Relaxed surfaces of DyGa2Sn14 (F-43m)

Miller indices refer to the conventional cell with roughly a = 13.1 Å. A slab's termination, or an adsorbate's site, needn't be the most stable one. Unless it was free, the lattice is the bulk crystal's, which may come from another functional.

A (111) slab (2 Dy, 4 Ga and 28 Sn atoms), relaxed in r2SCAN with the first 16 atoms held:
34
Lattice="9.2716 0 0 -4.6358 8.0295 0 0 0 27.875" pbc="T T F"
Ga 4.636 2.676 11.503
Sn 0 2.608 11.552
Sn -2.377 6.725 11.552
Sn 2.377 6.725 11.552
Sn 2.454 1.417 12.394
Sn 6.818 1.417 12.394
Sn 4.636 5.196 12.394
Sn 0 5.353 12.635
Sn 2.259 1.304 15.24
Sn 7.013 1.304 15.24
Sn 4.636 5.421 15.24
Ga 0 5.353 15.288
Sn -2.167 4.102 16.173
Sn 2.167 4.102 16.173
Sn 0 7.855 16.173
Sn 0 0 16.401
Sn 4.636 0.124 7.469
Sn 2.425 3.953 7.469
Sn 6.846 3.953 7.469
Ga 0 0 8.473
Sn 0 2.609 8.547
Sn -2.376 6.725 8.547
Sn 2.376 6.725 8.547
Sn 4.636 2.676 8.843
Dy 0 5.353 9.651
Dy 4.636 2.676 17.182
Ga 0 0 19.119
Sn 4.636 0.018 19.123
Sn 2.333 4.006 19.123
Sn 6.939 4.006 19.123
Sn 0 2.556 19.81
Sn -2.422 6.752 19.81
Sn 2.422 6.752 19.81
Sn 4.636 2.676 20.444

A (111) slab (2 Dy, 4 Ga and 28 Sn atoms), relaxed in r2SCAN with the first 17 atoms held:
34
Lattice="9.2716 0 0 -4.6358 8.0295 0 0 0 28.588" pbc="T T F"
Sn 0 2.745 11.407
Sn -2.259 6.657 11.407
Sn 2.259 6.657 11.407
Ga 4.636 2.676 11.455
Sn 2.469 1.426 12.34
Sn 6.803 1.426 12.34
Sn 4.636 5.178 12.34
Sn 0 5.353 12.568
Dy 0 0 13.348
Ga 0 5.353 15.24
Sn 2.377 1.372 15.288
Sn 6.895 1.372 15.288
Sn 4.636 5.285 15.288
Sn -2.182 4.093 16.131
Sn 2.182 4.093 16.131
Sn 0 7.873 16.131
Sn 0 0 16.372
Sn 4.636 0.07 7.64
Sn 2.378 3.98 7.64
Sn 6.893 3.98 7.64
Ga 0 0 8.356
Sn 0 2.673 8.529
Sn -2.321 6.693 8.529
Sn 2.321 6.693 8.529
Sn 4.636 2.676 8.773
Sn -2.241 4.059 18.99
Sn 2.241 4.059 18.99
Sn 0 7.941 18.99
Ga 0 0 19.072
Sn 4.636 2.676 19.748
Sn 0 2.462 20.162
Sn -2.503 6.798 20.162
Sn 2.503 6.798 20.162
Dy 0 5.353 20.86

A (100) slab (2 Dy, 4 Ga and 28 Sn atoms), relaxed in r2SCAN with the first 12 atoms held:
34
Lattice="9.2716 0 0 0 9.2716 0 0 0 28.619" pbc="T T F"
Sn 4.636 2.182 12.766
Sn 0 2.469 12.777
Sn 0 6.803 12.777
Sn 4.636 7.089 12.766
Sn 4.636 4.636 14.226
Ga 4.636 0 14.309
Ga 0 4.636 14.309
Sn 0 0 14.393
Sn 2.167 4.636 15.842
Sn 7.105 4.636 15.842
Sn 2.454 0 15.853
Sn 6.818 0 15.853
Sn 0.103 1.212 8.265
Ga 0.055 3.919 8.855
Sn 2.7 0.072 9.179
Sn 6.732 0.107 9.154
Sn 2.698 4.673 9.178
Sn 6.673 4.656 9.21
Sn 2.333 2.411 10.975
Sn 6.926 2.383 10.998
Sn 2.377 6.956 10.956
Sn 6.913 6.979 10.955
Dy 0.048 9.252 11.117
Dy 4.646 4.801 17.543
Sn 2.274 2.307 17.584
Sn 7.108 7.012 17.645
Sn 6.723 2.278 17.687
Sn 2.167 6.937 17.682
Sn 9.128 3.531 18.532
Sn 4.703 7.442 19.309
Sn 0.005 6.296 19.595
Sn 4.347 2.521 19.662
Ga 2.713 0.124 19.865
Sn 3.142 5.242 20.434

A (110) slab (3 Dy, 6 Ga and 42 Sn atoms), relaxed in r2SCAN with the first 17 atoms held:
51
Lattice="9.2716 0 0 0 13.1121 0 0 0 27.0807" pbc="T T F"
Sn 2.182 1.735 12.306
Sn 7.089 1.735 12.306
Sn 4.636 3.195 12.306
Ga 0 3.278 12.306
Dy 4.636 6.556 12.306
Sn 2.167 8.302 12.306
Sn 7.105 8.302 12.306
Ga 0 9.834 12.306
Sn 4.636 9.918 12.306
Sn 0 4.821 14.488
Sn 0 11.366 14.473
Sn 2.377 0 14.565
Sn 6.895 0 14.565
Sn 2.259 6.556 14.683
Sn 7.013 6.556 14.683
Sn 4.636 4.81 14.775
Sn 4.636 11.377 14.759
Sn 2.331 8.149 7.382
Sn 6.94 8.149 7.382
Sn 2.414 1.556 7.502
Sn 6.858 1.556 7.502
Sn 0 9.858 7.51
Dy 0 12.89 7.579
Ga 4.636 9.27 8.18
Ga 4.636 2.726 8.28
Sn 0 2.917 8.377
Sn 4.636 4.84 9.838
Sn 2.304 6.668 9.826
Sn 6.968 6.668 9.826
Sn 4.636 11.399 9.849
Sn 2.311 13.109 10.031
Sn 6.961 13.109 10.031
Sn 0 11.255 10.103
Sn 0 5.007 10.241
Dy 0 0.042 16.943
Sn 0 3.331 16.916
Sn 2.558 1.716 16.956
Sn 6.713 1.716 16.956
Ga 4.636 3.395 17.038
Sn 2.404 8.313 16.96
Sn 6.868 8.313 16.96
Ga 4.636 9.784 16.961
Sn 0 9.862 17.011
Sn 4.636 11.976 18.485
Sn 2.325 5.974 18.57
Sn 6.947 5.974 18.57
Sn 2.271 0.158 19.455
Sn 7 0.158 19.455
Sn 4.636 4.547 19.487
Sn 0 4.582 19.535
Sn 0 11.33 19.534

A (331) slab (4 Dy, 8 Ga and 56 Sn atoms), relaxed in r2SCAN with the first 29 atoms held:
68
Lattice="9.2716 0 0 4.6358 20.2071 0 0 0 26.4177" pbc="T T F"
Sn 2.167 9.144 11.049
Sn 7.105 9.144 11.049
Sn 9.272 19.019 10.963
Sn 4.636 19.074 11.245
Dy 4.636 7.445 11.449
Sn 6.895 14.344 12.144
Sn 11.649 14.344 12.144
Sn 4.636 4.173 12.22
Ga 9.272 4.254 12.201
Sn 9.272 12.624 12.455
Sn 2.182 2.752 12.555
Sn 7.089 2.752 12.555
Sn 4.636 12.7 12.731
Ga 4.636 18.08 13.705
Sn 9.272 18.161 13.686
Sn 2.259 7.99 13.763
Sn 7.013 7.99 13.763
Sn 9.272 6.257 13.971
Sn 6.803 16.589 14.057
Sn 11.741 16.589 14.057
Sn 4.636 6.312 14.253
Dy 9.272 14.889 14.457
Sn 2.377 1.582 15.152
Sn 6.895 1.582 15.152
Sn 9.272 11.618 15.229
Ga 4.636 11.699 15.209
Sn 4.636 20.068 15.463
Sn 2.454 10.197 15.563
Sn 6.818 10.197 15.563
Sn 4.636 11.293 7.86
Sn 9.272 11.269 7.947
Sn 2.399 1.612 7.952
Sn 6.873 1.612 7.952
Ga 4.636 2.906 8.441
Dy 4.636 20.136 8.402
Sn 6.964 12.859 8.465
Sn 11.58 12.859 8.465
Sn 9.272 3.167 8.632
Sn 2.334 7.115 8.877
Sn 6.938 7.115 8.877
Sn 4.636 17.139 8.939
Sn 4.636 5.304 9.434
Sn 6.911 15.493 9.498
Sn 11.632 15.493 9.498
Ga 9.272 16.678 9.726
Sn 9.272 5.706 9.855
Ga 9.272 10.686 10.603
Sn 2.352 0.562 10.722
Sn 6.92 0.562 10.722
Sn 4.636 10.703 10.698
Sn 9.272 20.158 15.698
Sn 4.636 14.022 16.422
Sn 9.272 5.2 16.616
Ga 4.636 5.236 16.714
Sn 7.049 15.474 16.802
Sn 11.495 15.474 16.802
Sn 2.511 3.689 17.236
Sn 6.761 3.689 17.236
Sn 9.272 13.602 17.445
Dy 9.272 2.096 17.519
Sn 2.351 8.266 17.626
Sn 6.92 8.266 17.626
Ga 9.272 18.526 17.837
Sn 4.636 19.367 18.34
Sn 6.911 17.655 18.648
Sn 11.633 17.655 18.648
Sn 4.636 7.054 18.77
Sn 9.272 7.146 18.783

A (311) slab (6 Dy, 12 Ga and 84 Sn atoms), relaxed in r2SCAN with the first 40 atoms held:
102
Lattice="16.0589 0 0 5.353 17.7538 0 0 0 27.2003" pbc="T T F"
Sn 10.706 3.877 11.623
Sn 12.131 8.605 11.623
Sn 13.382 12.754 11.623
Sn 14.808 17.482 11.623
Sn 2.52 4.082 11.749
Sn 5.196 12.959 11.749
Sn 4.102 8.447 11.881
Sn 6.779 17.324 11.881
Sn 6.657 0.475 12.189
Sn 7.961 4.801 12.189
Ga 16.059 4.842 12.214
Sn 9.334 9.352 12.189
Sn 10.638 13.678 12.189
Ga 18.735 13.719 12.214
Sn 14.687 0.414 12.29
Sn 17.363 9.291 12.29
Dy 10.706 6.456 13.203
Dy 13.382 15.333 13.203
Sn 14.799 2.943 13.61
Sn 16.059 7.121 13.61
Sn 17.476 11.82 13.61
Sn 18.735 15.998 13.61
Sn 7.855 7.316 13.729
Sn 10.531 16.192 13.729
Sn 6.77 2.801 13.842
Sn 9.446 11.678 13.842
Sn 4.049 3.621 14.116
Sn 6.725 12.498 14.116
Sn 12.078 3.56 14.216
Ga 5.353 8.07 14.191
Sn 13.451 8.111 14.216
Sn 14.755 12.436 14.216
Ga 8.029 16.947 14.191
Sn 16.127 16.988 14.216
Sn 2.676 1.456 15.577
Sn 4.102 6.184 15.577
Sn 5.353 10.333 15.577
Sn 6.779 15.061 15.577
Sn 10.549 1.661 15.703
Sn 13.226 10.538 15.703
Sn 10.788 7.227 7.785
Sn 13.464 16.104 7.785
Sn 6.419 2.835 7.896
Sn 9.095 11.712 7.896
Sn 1.208 2.724 7.951
Sn 3.885 11.601 7.951
Sn 17.457 5.797 8.186
Sn 20.134 14.674 8.186
Sn 8.59 1.131 8.61
Sn 11.267 10.008 8.61
Ga 8.382 7.147 8.962
Ga 11.058 16.024 8.962
Dy 2.675 8.84 9.105
Dy 5.351 17.717 9.105
Sn 14.744 2.786 9.364
Sn 17.421 11.663 9.364
Sn 6.666 5.185 9.617
Sn 9.342 14.062 9.617
Sn 13.121 0.444 9.695
Sn 5.281 0.814 9.673
Sn 15.797 9.321 9.695
Sn 7.958 9.691 9.673
Sn 14.953 5.524 9.868
Sn 17.629 14.401 9.868
Ga 10.742 1.617 10.141
Sn 12.077 6.118 10.115
Ga 13.418 10.494 10.141
Sn 14.754 14.995 10.115
Sn 3.885 6.03 10.151
Sn 6.562 14.907 10.151
Sn 2.627 1.67 10.28
Sn 5.304 10.547 10.28
Sn 12.168 5.975 15.842
Sn 14.845 14.852 15.842
Ga 8.036 2.271 16.123
Ga 10.713 11.148 16.123
Sn 15.893 2.45 16.219
Sn 9.382 6.93 16.213
Sn 17.268 6.942 16.204
Sn 18.57 11.327 16.219
Sn 12.059 15.807 16.213
Sn 19.945 15.819 16.204
Sn 7.743 4.742 16.971
Sn 10.419 13.619 16.971
Dy 2.559 4.049 17.197
Dy 5.236 12.926 17.197
Sn 7.119 0.415 17.789
Sn 11.992 0.488 17.831
Sn 9.795 9.292 17.789
Sn 14.669 9.365 17.831
Ga 13.7 6.469 17.946
Ga 16.377 15.346 17.946
Sn 14.889 0.344 18.006
Sn 4.569 1.857 18.024
Sn 15.903 4.975 17.982
Sn 17.566 9.221 18.006
Sn 7.245 10.734 18.024
Sn 18.579 13.851 17.982
Sn 5.263 5.063 18.178
Sn 7.939 13.94 18.178
Sn 12.4 8.394 19.348
Sn 15.077 17.271 19.348

A (211) slab (4 Dy, 8 Ga and 56 Sn atoms), relaxed in r2SCAN with the first 34 atoms held:
68
Lattice="9.2716 0 0 0 22.7108 0 0 0 24.8099" pbc="T T F"
Sn 4.636 17.081 10.346
Dy 0 0 10.415
Ga 0 5.678 10.415
Sn 0 8.35 10.415
Ga 0 17.033 10.415
Sn 0 19.687 10.415
Sn 4.636 5.63 10.483
Sn 4.636 8.578 10.589
Sn 4.636 19.927 10.571
Sn 2.182 4.787 11.675
Sn 7.089 4.787 11.675
Sn 2.259 13.2 11.719
Sn 7.013 13.2 11.719
Sn 2.167 16.149 11.666
Sn 7.105 16.149 11.666
Sn 2.377 1.941 11.787
Sn 6.895 1.941 11.787
Sn 0 9.511 13.023
Sn 4.636 0.78 13.091
Ga 4.636 9.463 13.091
Sn 4.636 12.117 13.091
Dy 4.636 15.141 13.091
Ga 4.636 20.818 13.091
Sn 0 12.357 13.248
Sn 0 20.77 13.159
Sn 0 1.008 13.266
Sn 2.469 8.578 14.342
Sn 6.803 8.578 14.342
Sn 2.377 5.63 14.395
Sn 6.895 5.63 14.395
Sn 2.454 19.927 14.351
Sn 6.818 19.927 14.351
Sn 2.259 17.081 14.463
Sn 7.013 17.081 14.463
Sn 9.202 13.086 7.632
Sn 3.896 4.709 7.723
Dy 4.575 7.627 7.816
Sn 5.331 15.882 7.801
Sn 0.915 5.057 7.887
Sn 0.243 2.402 8.421
Ga 4.586 2.326 8.487
Ga 4.711 13.365 8.55
Sn 8.128 15.542 8.55
Sn 2.367 20.469 8.816
Sn 6.913 20.652 8.826
Sn 6.997 9.126 8.85
Sn 2.273 9.298 8.869
Sn 6.845 1.027 8.953
Sn 2.328 12.195 9.022
Sn 2.605 0.69 9.078
Sn 6.956 11.974 9.059
Ga 0.016 13.92 15.635
Sn 4.673 2.024 15.714
Ga 9.11 2.027 15.738
Dy 0 7.488 15.743
Sn 4.643 13.379 15.819
Sn 9.239 4.607 15.945
Sn 4.639 4.941 16.094
Sn 4.64 16.344 16.101
Sn 2.033 12.263 16.182
Sn 7.265 12.273 16.196
Sn 0.001 16.526 16.162
Sn 2.128 0.801 16.262
Sn 7.021 0.505 16.377
Sn 1.1 20.879 16.626
Sn 1.633 9.657 17.09
Sn 7.631 9.656 17.084
Sn 7.444 20.518 17.182
